Relaxed structures: In0.125Al0.5Ga0.375As/In0.3125Ga0.6875As0.4375P0.5625 on In0.375Al0.625As(001)

Each layer is strained to the substrate's lattice, and an alloy is one quasirandom cell.

Bulk In0.125Al0.5Ga0.375As, strained in its (001) plane (8 Al, 16 As, 6 Ga and 2 In atoms), relaxed in r2SCAN+rVV10:
32
Lattice="8.235 0 0 0 8.235 0 0 0 11.2061" pbc="T T T"
Al 4.12 0.001 0.703
Al 4.118 4.118 0.694
Al 8.233 4.116 0.702
In 0 8.233 0.704
As 2.047 4.117 2.077
As 6.186 4.121 2.076
As 6.082 0.001 2.185
As 2.157 8.233 2.186
Al 2.059 2.087 3.497
Ga 6.177 2.092 3.503
Al 2.058 6.146 3.502
Al 6.177 6.149 3.506
As 4.115 2.163 4.844
As 4.117 6.067 4.841
As 0.001 2.058 4.9
As 0 6.178 4.899
Ga 8.233 0.002 6.31
Ga 0 4.117 6.301
Al 4.118 4.115 6.299
In 4.116 8.234 6.304
As 2.071 4.121 7.68
As 6.165 4.116 7.678
As 1.965 0.002 7.787
As 6.265 8.234 7.783
Ga 2.057 2.093 9.102
Ga 6.179 2.089 9.104
Al 2.057 6.149 9.104
Ga 6.18 6.143 9.104
As 4.118 2.059 10.508
As 0 2.162 10.454
As 0.002 6.068 10.45
As 4.118 6.177 10.506

Bulk In0.3125Ga0.6875As0.4375P0.5625, strained in its (001) plane (7 As, 11 Ga, 5 In and 9 P atoms), relaxed in r2SCAN+rVV10:
32
Lattice="8.235 0 0 0 8.235 0 0 0 11.0349" pbc="T T T"
In 0.024 0.009 0.575
Ga 4.122 4.146 0.633
Ga 8.233 4.105 0.59
Ga 4.088 8.191 0.617
P 2.036 4.131 1.848
P 6.205 4.045 1.932
P 2.146 8.216 1.957
As 6.092 0.08 2.052
In 2.056 2.093 3.352
Ga 6.184 2.147 3.403
In 2.01 6.138 3.398
In 6.232 6.101 3.462
As 4.192 2.18 4.838
As 8.168 2.063 4.9
As 4.096 6.073 4.927
P 0.029 6.175 4.99
In 4.087 0.029 6.321
Ga 4.07 4.107 6.326
Ga 0.042 4.155 6.278
Ga 0.031 8.197 6.293
P 2.054 4.113 7.62
As 6.175 4.129 7.628
P 1.95 8.234 7.721
As 6.28 8.222 7.742
Ga 2 2.095 8.938
Ga 6.231 2.096 9.011
Ga 2.049 6.134 8.982
Ga 6.178 6.137 9.055
As 4.099 2.057 10.302
P 0.016 2.171 10.26
P 0.002 6.061 10.278
P 4.114 6.164 10.328

A superlattice of the two layers (14 Al, 35 As, 22 Ga, 12 In and 13 P atoms), relaxed in r2SCAN:
96
Lattice="8.235 0 0 0 8.235 0 0 0 33.3674" pbc="T T T"
Al 8.223 4.136 0.708
In 8.212 8.226 0.727
Al 4.141 0.028 0.8
Al 4.128 4.104 0.836
As 2.015 4.101 2.127
As 2.136 0.018 2.218
As 6.218 4.128 2.152
As 6.1 0.003 2.263
Al 2.042 2.087 3.549
Al 2.049 6.151 3.524
Ga 6.196 2.098 3.562
Al 6.186 6.15 3.569
As 4.113 2.165 4.875
As 4.106 6.068 4.868
As 0.01 6.183 4.941
As 0.004 2.057 4.958
Ga 0.001 0 6.347
In 4.112 0 6.331
Ga 0.003 4.121 6.332
Al 4.113 4.117 6.327
As 2.07 4.122 7.706
As 6.166 4.118 7.698
As 1.962 0.001 7.814
As 6.268 -0.001 7.803
Ga 2.051 2.092 9.118
Ga 6.186 2.088 9.119
Al 2.05 6.149 9.121
Ga 6.186 6.147 9.117
As 4.117 2.052 10.501
As 0.003 2.166 10.484
As 0.002 6.062 10.476
As 4.117 6.185 10.492
Al -0.001 4.118 11.945
Al 4.118 4.121 11.853
In 0.007 8.23 11.93
Al 4.117 8.232 11.897
As 2.098 4.127 13.268
As 6.138 4.123 13.263
As 2.174 8.223 13.4
As 6.068 8.232 13.377
Al 2.106 2.099 14.673
Ga 6.122 2.094 14.68
Al 2.106 6.132 14.719
Al 6.134 6.144 14.689
As 8.234 2.151 15.942
As 8.22 6.073 15.985
As 4.113 2.079 16.117
As 4.141 6.151 16.141
In 0.012 0.016 17.43
Ga 8.215 4.089 17.433
Ga 4.109 0.007 17.489
Ga 4.139 4.103 17.53
P 2.023 4.117 18.697
P 6.217 4.032 18.813
P 2.146 8.228 18.801
As 6.102 0.092 18.93
In 2.045 2.091 20.213
In 2.014 6.139 20.233
Ga 6.196 2.147 20.285
In 6.233 6.102 20.318
As 4.188 2.181 21.693
As 8.173 2.062 21.77
As 4.092 6.072 21.773
P 0.036 6.175 21.83
Ga 0.047 4.161 23.122
Ga 0.035 8.189 23.14
In 4.085 0.027 23.169
Ga 4.068 4.108 23.174
P 2.05 4.116 24.463
As 6.179 4.131 24.468
P 1.946 8.231 24.565
As 6.286 8.218 24.581
Ga 1.993 2.095 25.774
Ga 6.239 2.094 25.844
Ga 2.04 6.133 25.821
Ga 6.183 6.136 25.894
As 4.096 2.052 27.111
P 0.019 2.174 27.109
P 0.003 6.057 27.129
P 4.107 6.167 27.139
In 0.029 0.008 28.453
Ga 0 4.104 28.487
Ga 4.114 4.145 28.451
Ga 4.078 8.189 28.458
P 2.076 4.129 29.715
P 6.153 4.044 29.768
P 2.158 8.211 29.825
As 6.075 0.076 29.887
In 2.113 2.09 31.217
Ga 6.124 2.146 31.222
In 2.069 6.132 31.271
In 6.174 6.097 31.289
As 8.142 2.162 32.619
P 0.008 6.075 32.738
As 4.213 2.09 32.786
As 4.117 6.164 32.889
